Relaxed structures from a DFT study of an adlayer of Cp on Si-terminated tetragonal WSi2(112)

They can include metastable forms and reference structures, such as a clean host or a free molecule. Learned potentials proposed many of the starting structures, and made any amorphous part.

A slab (C15H15Si60W24), relaxed in rev-vdW-DF2 with the first 48 atoms held:
114
Lattice="12.8777 0 0 -3.2607 9.6582 0 0 0 27.5" pbc="T T F"
Si 3.079 3.092 6
Si 9.518 3.092 6
Si -0.154 6.311 6
Si 6.285 6.311 6
Si 3.051 9.531 6
Si 9.49 9.531 6
Si 5.51 2.3 6.67
Si 11.949 2.3 6.67
Si 2.276 5.519 6.67
Si 8.715 5.519 6.67
Si -0.957 8.739 6.67
Si 5.482 8.739 6.67
W 1.479 1.485 7.322
W 7.918 1.485 7.322
W 4.685 4.705 7.322
W 11.124 4.705 7.322
W 1.451 7.924 7.322
W 7.89 7.924 7.322
Si 3.887 0.671 7.973
Si 10.326 0.671 7.973
Si 0.654 3.89 7.973
Si 7.093 3.89 7.973
Si 3.86 7.109 7.973
Si 10.299 7.109 7.973
Si 3.085 3.098 8.643
Si 9.524 3.098 8.643
Si -0.148 6.317 8.643
Si 6.29 6.317 8.643
Si 3.057 9.537 8.643
Si 9.496 9.537 8.643
W 5.493 2.283 9.294
W 11.932 2.283 9.294
W 2.26 5.503 9.294
W 8.699 5.503 9.294
W -0.973 8.722 9.294
W 5.465 8.722 9.294
Si 1.462 1.468 9.946
Si 7.901 1.468 9.946
Si 4.668 4.688 9.946
Si 11.107 4.688 9.946
Si 1.435 7.907 9.946
Si 7.874 7.907 9.946
Si 3.893 0.676 10.616
Si 10.332 0.676 10.616
Si 0.66 3.896 10.616
Si 7.099 3.896 10.616
Si 3.866 7.115 10.616
Si 10.304 7.115 10.616
W 6.272 6.31 11.223
W 3.085 3.093 11.263
W 9.524 3.101 11.261
W -0.149 6.319 11.255
W 3.053 9.531 11.276
W 9.501 9.543 11.253
Si 5.501 2.306 11.885
Si 11.948 2.296 11.878
Si 2.282 5.527 11.876
Si 8.697 5.535 11.877
Si -0.957 8.733 11.877
Si 5.491 8.722 11.887
Si 4.686 4.691 12.711
Si 1.444 1.477 12.786
Si 7.906 1.471 12.767
Si 11.1 4.685 12.786
Si 1.435 7.911 12.791
Si 7.764 7.791 12.939
W 0.676 3.922 13.146
W 7.123 3.927 13.127
W 3.91 0.699 13.174
W 10.341 0.696 13.153
W 3.91 7.147 13.189
W 10.318 7.13 13.167
Si 3.072 3.055 13.868
Si 9.473 3.074 13.876
Si -0.181 6.29 13.866
Si 3.057 9.511 13.893
Si 9.406 9.516 13.862
Si 6.117 6.106 14.152
Si -1.028 8.856 14.348
Si 2.345 5.525 14.352
Si 5.706 2.253 14.491
Si 11.906 2.458 14.49
Si 8.66 5.652 14.476
Si 5.731 8.663 14.513
C 6.423 6.377 16.054
C 7.936 6.112 16.277
C 6.196 7.89 16.294
C 5.58 2.317 16.452
C 11.867 2.505 16.472
H 5.283 3.363 16.635
H 11.022 1.855 16.738
H 10.884 4.553 16.659
H 5.771 5.738 16.67
H 0.755 1.101 16.799
H 3.596 1.252 16.77
H 7.838 2.472 16.761
C -1.103 3.942 16.804
C 8.463 7.419 16.764
C 7.519 8.381 16.775
C 4.671 1.261 16.944
C 6.924 1.905 16.932
C 0.357 2.113 16.875
H 8.143 5.261 16.949
H 9.51 7.571 17.035
H 5.352 8.108 16.967
H 7.699 9.416 17.068
C 0.123 4.365 17.241
C 1.026 3.235 17.282
H 0.386 5.388 17.512
C 5.413 0.295 17.563
C 6.805 0.698 17.562
H 2.07 3.28 17.591
H 7.623 0.128 18.001
H 1.773 9.02 17.979

A slab (C15H15Si60W24), relaxed in rev-vdW-DF2 with the first 48 atoms held:
114
Lattice="12.8777 0 0 -3.2607 9.6582 0 0 0 27.5" pbc="T T F"
Si 3.079 3.092 6
Si 9.518 3.092 6
Si -0.154 6.311 6
Si 6.285 6.311 6
Si 3.051 9.531 6
Si 9.49 9.531 6
Si 5.51 2.3 6.67
Si 11.949 2.3 6.67
Si 2.276 5.519 6.67
Si 8.715 5.519 6.67
Si -0.957 8.739 6.67
Si 5.482 8.739 6.67
W 1.479 1.485 7.322
W 7.918 1.485 7.322
W 4.685 4.705 7.322
W 11.124 4.705 7.322
W 1.451 7.924 7.322
W 7.89 7.924 7.322
Si 3.887 0.671 7.973
Si 10.326 0.671 7.973
Si 0.654 3.89 7.973
Si 7.093 3.89 7.973
Si 3.86 7.109 7.973
Si 10.299 7.109 7.973
Si 3.085 3.098 8.643
Si 9.524 3.098 8.643
Si -0.148 6.317 8.643
Si 6.29 6.317 8.643
Si 3.057 9.537 8.643
Si 9.496 9.537 8.643
W 5.493 2.283 9.294
W 11.932 2.283 9.294
W 2.26 5.503 9.294
W 8.699 5.503 9.294
W -0.973 8.722 9.294
W 5.465 8.722 9.294
Si 1.462 1.468 9.946
Si 7.901 1.468 9.946
Si 4.668 4.688 9.946
Si 11.107 4.688 9.946
Si 1.435 7.907 9.946
Si 7.874 7.907 9.946
Si 3.893 0.676 10.616
Si 10.332 0.676 10.616
Si 0.66 3.896 10.616
Si 7.099 3.896 10.616
Si 3.866 7.115 10.616
Si 10.304 7.115 10.616
W 6.276 6.308 11.217
W 9.502 9.543 11.247
W 3.081 3.095 11.274
W 9.524 3.1 11.265
W -0.149 6.311 11.259
W 3.051 9.537 11.271
Si 5.514 2.296 11.881
Si 11.949 2.292 11.871
Si 2.272 5.527 11.883
Si 8.693 5.536 11.881
Si -0.954 8.736 11.869
Si 5.491 8.723 11.883
Si 4.689 4.709 12.672
Si 1.461 1.474 12.765
Si 7.896 1.473 12.797
Si 11.095 4.695 12.767
Si 1.441 7.897 12.81
Si 7.758 7.79 12.952
W 7.112 3.933 13.139
W 3.922 0.7 13.182
W 10.343 0.693 13.167
W 0.681 3.921 13.175
W 3.903 7.131 13.151
W 10.326 7.132 13.162
Si 9.437 9.502 13.849
Si 3.083 3.089 13.865
Si 9.458 3.099 13.886
Si -0.168 6.279 13.878
Si 3.05 9.503 13.893
Si 6.081 6.101 14.19
Si 11.915 2.387 14.338
Si -0.979 8.822 14.336
Si 5.557 2.382 14.493
Si 2.406 5.511 14.495
Si 8.63 5.708 14.481
Si 5.663 8.649 14.481
C 6.401 6.423 16.086
C 7.921 6.184 16.288
C 6.162 7.944 16.282
C 5.578 2.405 16.46
C 2.196 5.527 16.467
H 1.81 7.774 16.487
H 7.781 1.814 16.605
H 5.66 3.485 16.669
H 5.773 5.802 16.744
C 1.43 6.774 16.691
C 8.442 7.512 16.724
C 7.489 8.467 16.719
H 3.239 5.498 16.821
C 6.746 1.573 16.85
H 1.528 3.389 16.87
C 1.284 4.449 16.893
C 4.416 1.704 17.043
H 3.387 2.046 16.957
H 8.16 5.352 16.972
H 9.493 7.686 16.961
H 5.332 8.179 16.967
H 7.661 9.519 16.954
C 0.172 6.437 17.12
C 0.083 5 17.245
H -0.642 7.136 17.318
C 6.288 0.477 17.527
H -0.811 4.452 17.542
C 4.846 0.559 17.647
H 3.637 9.322 17.919
H 0.957 9.472 18.134

A slab (C15H15Si60W24), relaxed in rev-vdW-DF2 with the first 48 atoms held:
114
Lattice="12.8777 0 0 -3.2607 9.6582 0 0 0 27.5" pbc="T T F"
Si 3.079 3.092 6
Si 9.518 3.092 6
Si -0.154 6.311 6
Si 6.285 6.311 6
Si 3.051 9.531 6
Si 9.49 9.531 6
Si 5.51 2.3 6.67
Si 11.949 2.3 6.67
Si 2.276 5.519 6.67
Si 8.715 5.519 6.67
Si -0.957 8.739 6.67
Si 5.482 8.739 6.67
W 1.479 1.485 7.322
W 7.918 1.485 7.322
W 4.685 4.705 7.322
W 11.124 4.705 7.322
W 1.451 7.924 7.322
W 7.89 7.924 7.322
Si 3.887 0.671 7.973
Si 10.326 0.671 7.973
Si 0.654 3.89 7.973
Si 7.093 3.89 7.973
Si 3.86 7.109 7.973
Si 10.299 7.109 7.973
Si 3.085 3.098 8.643
Si 9.524 3.098 8.643
Si -0.148 6.317 8.643
Si 6.29 6.317 8.643
Si 3.057 9.537 8.643
Si 9.496 9.537 8.643
W 5.493 2.283 9.294
W 11.932 2.283 9.294
W 2.26 5.503 9.294
W 8.699 5.503 9.294
W -0.973 8.722 9.294
W 5.465 8.722 9.294
Si 1.462 1.468 9.946
Si 7.901 1.468 9.946
Si 4.668 4.688 9.946
Si 11.107 4.688 9.946
Si 1.435 7.907 9.946
Si 7.874 7.907 9.946
Si 3.893 0.676 10.616
Si 10.332 0.676 10.616
Si 0.66 3.896 10.616
Si 7.099 3.896 10.616
Si 3.866 7.115 10.616
Si 10.304 7.115 10.616
W 6.276 6.308 11.217
W 9.502 9.543 11.247
W 3.081 3.095 11.274
W 9.524 3.1 11.266
W -0.149 6.311 11.258
W 3.051 9.536 11.27
Si 5.515 2.296 11.881
Si 11.949 2.292 11.871
Si 2.272 5.527 11.883
Si 8.693 5.536 11.881
Si -0.954 8.736 11.869
Si 5.491 8.723 11.883
Si 4.69 4.71 12.67
Si 1.462 1.474 12.764
Si 7.896 1.472 12.799
Si 11.095 4.695 12.766
Si 1.441 7.896 12.811
Si 7.758 7.789 12.952
W 7.112 3.932 13.14
W 3.922 0.7 13.183
W 10.343 0.693 13.167
W 0.681 3.921 13.175
W 3.903 7.131 13.151
W 10.326 7.132 13.162
Si 9.437 9.502 13.848
Si 3.084 3.089 13.865
Si 9.458 3.099 13.886
Si -0.169 6.278 13.879
Si 3.05 9.502 13.893
Si 6.081 6.101 14.191
Si 11.913 2.388 14.337
Si -0.982 8.825 14.335
Si 5.556 2.383 14.493
Si 2.407 5.508 14.494
Si 8.63 5.708 14.481
Si 5.664 8.648 14.481
C 6.402 6.423 16.088
C 7.922 6.184 16.288
C 6.163 7.943 16.283
C 5.585 2.395 16.464
C 2.184 5.523 16.467
H 1.752 7.761 16.482
H 7.777 1.766 16.602
H 5.684 3.472 16.678
H 5.773 5.801 16.745
C 1.391 6.754 16.683
C 8.443 7.511 16.724
C 7.49 8.466 16.719
C 6.738 1.539 16.842
H 3.224 5.515 16.828
H 1.553 3.373 16.865
C 1.29 4.428 16.887
C 4.411 1.707 17.038
H 3.388 2.069 16.957
H 8.161 5.351 16.972
H 9.494 7.685 16.961
H 5.334 8.179 16.969
H 7.663 9.518 16.953
C 0.135 6.393 17.102
C 0.074 4.955 17.228
H -0.694 7.075 17.291
C 6.26 0.44 17.503
H -0.81 4.389 17.518
C 4.821 0.546 17.625
H 3.596 9.269 17.883
H 0.918 9.463 18.101

A slab (C20H20Si60W24), relaxed in rev-vdW-DF2 with the first 48 atoms held:
124
Lattice="12.8777 0 0 -3.2607 9.6582 0 0 0 27.5" pbc="T T F"
Si 3.079 3.092 6
Si 9.518 3.092 6
Si -0.154 6.311 6
Si 6.285 6.311 6
Si 3.051 9.531 6
Si 9.49 9.531 6
Si 5.51 2.3 6.67
Si 11.949 2.3 6.67
Si 2.276 5.519 6.67
Si 8.715 5.519 6.67
Si -0.957 8.739 6.67
Si 5.482 8.739 6.67
W 1.479 1.485 7.322
W 7.918 1.485 7.322
W 4.685 4.705 7.322
W 11.124 4.705 7.322
W 1.451 7.924 7.322
W 7.89 7.924 7.322
Si 3.887 0.671 7.973
Si 10.326 0.671 7.973
Si 0.654 3.89 7.973
Si 7.093 3.89 7.973
Si 3.86 7.109 7.973
Si 10.299 7.109 7.973
Si 3.085 3.098 8.643
Si 9.524 3.098 8.643
Si -0.148 6.317 8.643
Si 6.29 6.317 8.643
Si 3.057 9.537 8.643
Si 9.496 9.537 8.643
W 5.493 2.283 9.294
W 11.932 2.283 9.294
W 2.26 5.503 9.294
W 8.699 5.503 9.294
W -0.973 8.722 9.294
W 5.465 8.722 9.294
Si 1.462 1.468 9.946
Si 7.901 1.468 9.946
Si 4.668 4.688 9.946
Si 11.107 4.688 9.946
Si 1.435 7.907 9.946
Si 7.874 7.907 9.946
Si 3.893 0.676 10.616
Si 10.332 0.676 10.616
Si 0.66 3.896 10.616
Si 7.099 3.896 10.616
Si 3.866 7.115 10.616
Si 10.304 7.115 10.616
W 3.074 3.088 11.215
W 9.523 3.101 11.259
W -0.157 6.322 11.265
W 6.296 6.323 11.255
W 3.059 9.54 11.262
W 9.498 9.531 11.274
Si 5.49 2.317 11.883
Si 11.949 2.306 11.882
Si 2.288 5.506 11.882
Si 8.716 5.516 11.873
Si -0.96 8.737 11.883
Si 5.482 8.734 11.881
Si 1.477 1.489 12.687
Si 7.894 1.462 12.787
Si 11.113 4.68 12.801
Si 1.429 7.913 12.78
Si 7.858 7.921 12.789
Si 4.552 4.572 12.949
W 3.91 0.71 13.13
W 10.344 0.696 13.144
W 0.699 3.918 13.131
W 3.868 7.13 13.147
W 7.12 3.91 13.174
W 10.327 7.138 13.191
Si 9.499 3.051 13.874
Si -0.154 6.285 13.882
Si 6.192 6.304 13.866
Si 2.996 9.514 13.874
Si 9.467 9.535 13.878
Si 2.875 2.885 14.165
Si 8.647 5.635 14.334
Si 12.011 2.366 14.489
Si 5.428 2.465 14.482
Si 2.451 5.443 14.483
Si -0.911 8.826 14.493
Si 5.387 8.882 14.483
C 3.18 3.177 16.065
H -1.376 4.86 16.172
C 4.699 2.936 16.277
C 2.939 4.693 16.267
H 9.136 0.514 16.372
C -0.839 2.655 16.444
C 5.516 9.124 16.404
C -0.831 8.886 16.454
H 2.565 0.307 16.634
H 0.245 2.74 16.629
C 11.244 3.899 16.612
H 1.351 8.2 16.55
H 2.546 2.544 16.707
C 5.219 4.268 16.699
C 4.265 5.221 16.681
H 7.532 8.075 16.658
C 0.316 8.019 16.84
H 6.273 4.448 16.926
H 4.434 6.275 16.89
H 4.932 2.108 16.968
H 2.114 4.933 16.96
H 9.862 8.644 17.038
C 6.53 8.246 17.052
C -2.001 8.259 17.105
H 3.393 9.555 17.12
C 11.314 1.647 17.241
C 4.325 9.015 17.285
H 11.637 0.618 17.375
C 10.139 3.609 17.364
H 9.338 4.306 17.616
C -0.164 6.977 17.584
C -1.596 7.127 17.749
C 10.186 2.218 17.761
H 0.424 6.154 17.99
C 5.992 7.72 18.188
H 10.643 6.431 18.291
C 4.628 8.206 18.337
H 9.437 1.713 18.371
H 6.486 7.034 18.875
H 3.962 7.948 19.161

A slab (C20H20Si60W24), relaxed in rev-vdW-DF2 with the first 48 atoms held:
124
Lattice="12.8777 0 0 -3.2607 9.6582 0 0 0 27.5" pbc="T T F"
Si 3.079 3.092 6
Si 9.518 3.092 6
Si -0.154 6.311 6
Si 6.285 6.311 6
Si 3.051 9.531 6
Si 9.49 9.531 6
Si 5.51 2.3 6.67
Si 11.949 2.3 6.67
Si 2.276 5.519 6.67
Si 8.715 5.519 6.67
Si -0.957 8.739 6.67
Si 5.482 8.739 6.67
W 1.479 1.485 7.322
W 7.918 1.485 7.322
W 4.685 4.705 7.322
W 11.124 4.705 7.322
W 1.451 7.924 7.322
W 7.89 7.924 7.322
Si 3.887 0.671 7.973
Si 10.326 0.671 7.973
Si 0.654 3.89 7.973
Si 7.093 3.89 7.973
Si 3.86 7.109 7.973
Si 10.299 7.109 7.973
Si 3.085 3.098 8.643
Si 9.524 3.098 8.643
Si -0.148 6.317 8.643
Si 6.29 6.317 8.643
Si 3.057 9.537 8.643
Si 9.496 9.537 8.643
W 5.493 2.283 9.294
W 11.932 2.283 9.294
W 2.26 5.503 9.294
W 8.699 5.503 9.294
W -0.973 8.722 9.294
W 5.465 8.722 9.294
Si 1.462 1.468 9.946
Si 7.901 1.468 9.946
Si 4.668 4.688 9.946
Si 11.107 4.688 9.946
Si 1.435 7.907 9.946
Si 7.874 7.907 9.946
Si 3.893 0.676 10.616
Si 10.332 0.676 10.616
Si 0.66 3.896 10.616
Si 7.099 3.896 10.616
Si 3.866 7.115 10.616
Si 10.304 7.115 10.616
W 3.084 3.096 11.259
W 9.523 3.096 11.259
W -0.159 6.316 11.252
W 6.279 6.316 11.252
W 3.057 9.53 11.281
W 9.496 9.53 11.281
Si 5.506 2.299 11.874
Si 11.945 2.298 11.874
Si 2.272 5.525 11.863
Si 8.711 5.526 11.864
Si -0.959 8.733 11.877
Si 5.48 8.733 11.877
Si 1.46 1.467 12.778
Si 7.9 1.468 12.776
Si 4.673 4.676 12.766
Si 11.111 4.676 12.766
Si 1.418 7.901 12.795
Si 7.856 7.901 12.797
W 3.9 0.685 13.155
W 10.339 0.685 13.155
W 0.685 3.919 13.154
W 7.124 3.919 13.154
W 3.884 7.136 13.184
W 10.323 7.136 13.183
Si 3.075 3.037 13.865
Si 9.514 3.038 13.865
Si -0.178 6.29 13.873
Si 6.259 6.291 13.875
Si 3.029 9.521 13.903
Si 9.467 9.52 13.904
Si 2.344 5.501 14.327
Si 8.781 5.502 14.327
Si 5.587 2.318 14.478
Si 12.022 2.32 14.477
Si -0.885 8.75 14.502
Si 5.549 8.757 14.501
C 5.519 2.644 16.407
C 11.959 2.639 16.408
H -1.134 3.723 16.404
H 5.268 3.72 16.397
H 1.373 7.907 16.436
H 7.8 7.873 16.433
C -0.821 8.515 16.469
C 5.618 8.524 16.468
H 1.338 2.709 16.721
H 7.773 2.792 16.715
C 0.346 7.624 16.66
C 6.767 7.61 16.657
H -0.734 9.549 16.828
H 5.728 9.557 16.823
H 3.49 1.78 16.94
H 9.901 1.838 16.93
C -1.971 7.723 16.939
C 4.454 7.756 16.942
C 0.388 2.253 17
C 6.839 2.307 17
H 9.886 8.095 16.968
H 3.44 8.15 16.973
C 4.564 1.77 17.119
C 10.973 1.791 17.111
C -0.102 6.412 17.122
C 6.295 6.407 17.12
H 0.517 5.537 17.324
H 6.896 5.519 17.321
C -1.537 6.476 17.295
C 4.863 6.5 17.297
H 4.221 5.694 17.653
H 10.714 5.657 17.65
C 0.177 1.252 17.902
C 6.664 1.307 17.911
C 5.253 0.969 17.982
C 11.635 0.961 17.968
H 0.941 0.74 18.487
H 7.446 0.827 18.499
H 4.829 0.194 18.619
H 11.184 0.193 18.597

A slab (C20H20Si60W24), relaxed in rev-vdW-DF2 with the first 48 atoms held:
124
Lattice="12.8777 0 0 -3.2607 9.6582 0 0 0 27.5" pbc="T T F"
Si 3.079 3.092 6
Si 9.518 3.092 6
Si -0.154 6.311 6
Si 6.285 6.311 6
Si 3.051 9.531 6
Si 9.49 9.531 6
Si 5.51 2.3 6.67
Si 11.949 2.3 6.67
Si 2.276 5.519 6.67
Si 8.715 5.519 6.67
Si -0.957 8.739 6.67
Si 5.482 8.739 6.67
W 1.479 1.485 7.322
W 7.918 1.485 7.322
W 4.685 4.705 7.322
W 11.124 4.705 7.322
W 1.451 7.924 7.322
W 7.89 7.924 7.322
Si 3.887 0.671 7.973
Si 10.326 0.671 7.973
Si 0.654 3.89 7.973
Si 7.093 3.89 7.973
Si 3.86 7.109 7.973
Si 10.299 7.109 7.973
Si 3.085 3.098 8.643
Si 9.524 3.098 8.643
Si -0.148 6.317 8.643
Si 6.29 6.317 8.643
Si 3.057 9.537 8.643
Si 9.496 9.537 8.643
W 5.493 2.283 9.294
W 11.932 2.283 9.294
W 2.26 5.503 9.294
W 8.699 5.503 9.294
W -0.973 8.722 9.294
W 5.465 8.722 9.294
Si 1.462 1.468 9.946
Si 7.901 1.468 9.946
Si 4.668 4.688 9.946
Si 11.107 4.688 9.946
Si 1.435 7.907 9.946
Si 7.874 7.907 9.946
Si 3.893 0.676 10.616
Si 10.332 0.676 10.616
Si 0.66 3.896 10.616
Si 7.099 3.896 10.616
Si 3.866 7.115 10.616
Si 10.304 7.115 10.616
W 3.082 3.096 11.258
W 9.521 3.096 11.258
W -0.159 6.314 11.256
W 6.28 6.314 11.255
W 3.058 9.532 11.275
W 9.497 9.533 11.275
Si 5.505 2.303 11.873
Si 11.944 2.302 11.874
Si 2.275 5.52 11.866
Si 8.714 5.52 11.865
Si -0.958 8.733 11.872
Si 5.481 8.733 11.873
Si 1.461 1.469 12.781
Si 7.901 1.468 12.78
Si 4.667 4.672 12.779
Si 11.106 4.673 12.778
Si 1.414 7.903 12.791
Si 7.854 7.902 12.789
W 3.904 0.688 13.149
W 10.343 0.688 13.15
W 0.685 3.916 13.162
W 7.125 3.917 13.161
W 3.882 7.135 13.182
W 10.321 7.135 13.181
Si 3.075 3.043 13.883
Si 9.512 3.044 13.881
Si -0.184 6.304 13.873
Si 6.256 6.302 13.872
Si 3.023 9.514 13.887
Si 9.461 9.516 13.887
Si 2.313 5.538 14.334
Si 8.75 5.54 14.333
Si 5.584 2.307 14.482
Si 12.007 2.322 14.483
Si -0.929 8.795 14.486
Si 5.523 8.783 14.488
H -1.327 4.773 16.21
H 5.1 4.756 16.204
C 5.606 2.543 16.441
C -0.853 2.553 16.444
H 1.317 7.98 16.43
H 7.78 7.988 16.417
C 5.619 8.74 16.436
C -0.833 8.761 16.434
H 2.612 0.168 16.641
H 0.231 2.599 16.647
H 6.69 2.606 16.638
C 4.822 3.79 16.62
C 11.256 3.81 16.621
H 9.048 0.148 16.651
C 0.29 7.845 16.769
C 6.757 7.837 16.76
C 4.462 8.121 17.114
C -2.002 8.165 17.113
H 3.456 8.536 17.106
H 9.877 8.596 17.099
C 4.85 1.523 17.194
C 11.25 1.542 17.188
H 5.16 0.488 17.311
H 11.544 0.502 17.305
C 3.695 3.497 17.338
C 10.12 3.53 17.329
C -0.199 6.814 17.521
C 6.286 6.793 17.505
H 2.897 4.197 17.588
H 9.33 4.241 17.575
C 3.719 2.098 17.704
C 10.122 2.13 17.69
C -1.617 7.018 17.741
C 4.866 6.975 17.733
H 6.872 5.947 17.865
H 0.374 5.963 17.891
H 2.955 1.596 18.298
H 9.349 1.635 18.279
H 4.235 6.295 18.303
H 10.618 6.351 18.314

A slab (C20H20Si60W24), relaxed in rev-vdW-DF2 with the first 48 atoms held:
124
Lattice="12.8777 0 0 -3.2607 9.6582 0 0 0 27.5" pbc="T T F"
Si 3.079 3.092 6
Si 9.518 3.092 6
Si -0.154 6.311 6
Si 6.285 6.311 6
Si 3.051 9.531 6
Si 9.49 9.531 6
Si 5.51 2.3 6.67
Si 11.949 2.3 6.67
Si 2.276 5.519 6.67
Si 8.715 5.519 6.67
Si -0.957 8.739 6.67
Si 5.482 8.739 6.67
W 1.479 1.485 7.322
W 7.918 1.485 7.322
W 4.685 4.705 7.322
W 11.124 4.705 7.322
W 1.451 7.924 7.322
W 7.89 7.924 7.322
Si 3.887 0.671 7.973
Si 10.326 0.671 7.973
Si 0.654 3.89 7.973
Si 7.093 3.89 7.973
Si 3.86 7.109 7.973
Si 10.299 7.109 7.973
Si 3.085 3.098 8.643
Si 9.524 3.098 8.643
Si -0.148 6.317 8.643
Si 6.29 6.317 8.643
Si 3.057 9.537 8.643
Si 9.496 9.537 8.643
W 5.493 2.283 9.294
W 11.932 2.283 9.294
W 2.26 5.503 9.294
W 8.699 5.503 9.294
W -0.973 8.722 9.294
W 5.465 8.722 9.294
Si 1.462 1.468 9.946
Si 7.901 1.468 9.946
Si 4.668 4.688 9.946
Si 11.107 4.688 9.946
Si 1.435 7.907 9.946
Si 7.874 7.907 9.946
Si 3.893 0.676 10.616
Si 10.332 0.676 10.616
Si 0.66 3.896 10.616
Si 7.099 3.896 10.616
Si 3.866 7.115 10.616
Si 10.304 7.115 10.616
W 3.082 3.095 11.258
W 9.521 3.095 11.258
W -0.158 6.313 11.255
W 6.28 6.313 11.255
W 3.058 9.532 11.275
W 9.498 9.532 11.275
Si 5.506 2.302 11.873
Si 11.944 2.303 11.873
Si 2.276 5.518 11.865
Si 8.715 5.518 11.866
Si -0.957 8.732 11.873
Si 5.482 8.732 11.873
Si 1.462 1.468 12.779
Si 7.9 1.469 12.781
Si 4.667 4.672 12.78
Si 11.106 4.671 12.78
Si 1.415 7.903 12.787
Si 7.854 7.902 12.789
W 3.905 0.687 13.15
W 10.344 0.687 13.15
W 0.686 3.916 13.161
W 7.125 3.916 13.161
W 3.883 7.134 13.182
W 10.322 7.134 13.182
Si 3.072 3.045 13.883
Si 9.513 3.044 13.883
Si -0.184 6.303 13.872
Si 6.255 6.305 13.872
Si 3.022 9.516 13.888
Si 9.462 9.514 13.887
Si 2.299 5.552 14.332
Si 8.739 5.55 14.333
Si 5.565 2.325 14.481
Si 12.016 2.312 14.482
Si -0.926 8.793 14.486
Si 5.504 8.801 14.487
H -1.356 4.751 16.21
H 5.051 4.757 16.207
C -0.831 2.542 16.442
C 5.597 2.553 16.442
H 1.352 8.018 16.392
H 7.784 8.012 16.386
C -0.818 8.739 16.433
C 5.617 8.741 16.433
H 0.254 2.612 16.633
H 6.681 2.634 16.633
C 4.79 3.786 16.623
C 11.253 3.782 16.626
H 2.599 0.149 16.653
H 9.039 0.149 16.657
C 6.766 7.847 16.739
C 0.334 7.851 16.743
C -1.962 8.101 17.117
C 4.472 8.106 17.119
H 3.462 8.51 17.126
H 9.904 8.502 17.121
C 4.862 1.52 17.195
C 11.302 1.514 17.194
H 5.191 0.49 17.31
H 11.62 0.481 17.308
C 3.67 3.471 17.343
C 10.13 3.477 17.346
C -0.116 6.796 17.486
C 6.314 6.793 17.48
H 2.859 4.157 17.594
H 9.327 4.171 17.6
C 3.721 2.073 17.708
C 10.167 2.078 17.709
C -1.537 6.958 17.727
C 4.894 6.96 17.725
H 6.912 5.949 17.827
H 0.484 5.956 17.835
H 2.969 1.557 18.307
H 9.411 1.569 18.307
H 4.277 6.269 18.297
H 10.724 6.266 18.299

A slab (C25H25Si60W24), relaxed in rev-vdW-DF2 with the first 48 atoms held:
134
Lattice="12.8777 0 0 -3.2607 9.6582 0 0 0 27.5" pbc="T T F"
Si 3.079 3.092 6
Si 9.518 3.092 6
Si -0.154 6.311 6
Si 6.285 6.311 6
Si 3.051 9.531 6
Si 9.49 9.531 6
Si 5.51 2.3 6.67
Si 11.949 2.3 6.67
Si 2.276 5.519 6.67
Si 8.715 5.519 6.67
Si -0.957 8.739 6.67
Si 5.482 8.739 6.67
W 1.479 1.485 7.322
W 7.918 1.485 7.322
W 4.685 4.705 7.322
W 11.124 4.705 7.322
W 1.451 7.924 7.322
W 7.89 7.924 7.322
Si 3.887 0.671 7.973
Si 10.326 0.671 7.973
Si 0.654 3.89 7.973
Si 7.093 3.89 7.973
Si 3.86 7.109 7.973
Si 10.299 7.109 7.973
Si 3.085 3.098 8.643
Si 9.524 3.098 8.643
Si -0.148 6.317 8.643
Si 6.29 6.317 8.643
Si 3.057 9.537 8.643
Si 9.496 9.537 8.643
W 5.493 2.283 9.294
W 11.932 2.283 9.294
W 2.26 5.503 9.294
W 8.699 5.503 9.294
W -0.973 8.722 9.294
W 5.465 8.722 9.294
Si 1.462 1.468 9.946
Si 7.901 1.468 9.946
Si 4.668 4.688 9.946
Si 11.107 4.688 9.946
Si 1.435 7.907 9.946
Si 7.874 7.907 9.946
Si 3.893 0.676 10.616
Si 10.332 0.676 10.616
Si 0.66 3.896 10.616
Si 7.099 3.896 10.616
Si 3.866 7.115 10.616
Si 10.304 7.115 10.616
W 3.085 3.098 11.262
W 9.523 3.093 11.273
W -0.146 6.316 11.268
W 6.288 6.318 11.25
W 3.055 9.536 11.251
W 9.488 9.537 11.265
Si 5.509 2.299 11.874
Si 11.954 2.291 11.889
Si 2.272 5.517 11.88
Si 8.717 5.517 11.879
Si -0.962 8.745 11.88
Si 5.48 8.741 11.865
Si 1.445 1.455 12.829
Si 7.886 1.47 12.774
Si 4.656 4.679 12.779
Si 11.101 4.693 12.785
Si 1.426 7.901 12.788
Si 7.871 7.898 12.769
W 3.906 0.689 13.139
W 7.108 3.914 13.145
W 10.322 7.127 13.141
W 10.348 0.691 13.177
W 0.673 3.909 13.155
W 3.888 7.141 13.156
Si 3.051 3.042 13.87
Si 9.462 3.098 13.892
Si -0.173 6.271 13.887
Si 6.25 6.272 13.859
Si 2.999 9.521 13.868
Si 9.474 9.498 13.889
Si 5.481 8.793 14.33
Si 5.55 2.321 14.479
Si 11.855 2.476 14.507
Si 2.397 5.494 14.493
Si 8.655 5.7 14.495
Si -0.849 8.694 14.49
H 8.301 8.216 16.214
H 7.971 1.71 16.252
H 3.922 5.136 16.255
C 5.785 2.373 16.412
C 11.872 2.377 16.443
C 2.863 5.444 16.389
C 8.57 5.966 16.441
C -0.663 8.749 16.426
H 5.93 3.459 16.541
H 0.43 8.899 16.499
H 1.919 1.252 16.552
H 0.019 1.996 16.596
C 7.895 7.279 16.591
H 3.2 7.687 16.635
C 6.99 1.548 16.697
H 9.638 5.935 16.7
H -0.605 4.585 16.786
C 1.796 0.237 16.925
H 10.709 0.468 16.894
C -1.215 3.724 17.04
C 2.746 6.781 17.034
C 10.844 1.528 17.094
H 1.943 3.481 17.097
C 7.686 5.019 17.141
H -0.755 6.59 17.125
C 6.71 7.089 17.248
C -1.159 7.596 17.21
C 4.736 1.798 17.274
H 7.916 3.965 17.27
C 2.092 4.544 17.278
H 3.733 2.203 17.367
H 5.976 7.861 17.485
C 6.647 0.579 17.599
C 6.579 5.688 17.589
C 10.642 3.654 17.936
C -2.34 9.447 17.871
C 5.253 0.74 17.962
C 10.132 2.293 17.968
H 4.051 9.471 17.997
H 5.737 5.255 18.131
C -2.139 8.022 18.056
C 1.986 6.658 18.157
C 1.579 5.272 18.308
H 0.179 0.386 18.4
H 10.256 4.476 18.54
H 9.305 1.953 18.592
H 4.709 0.125 18.679
H 10.176 7.405 18.756
H 1.7 7.462 18.834
H 0.94 4.891 19.104
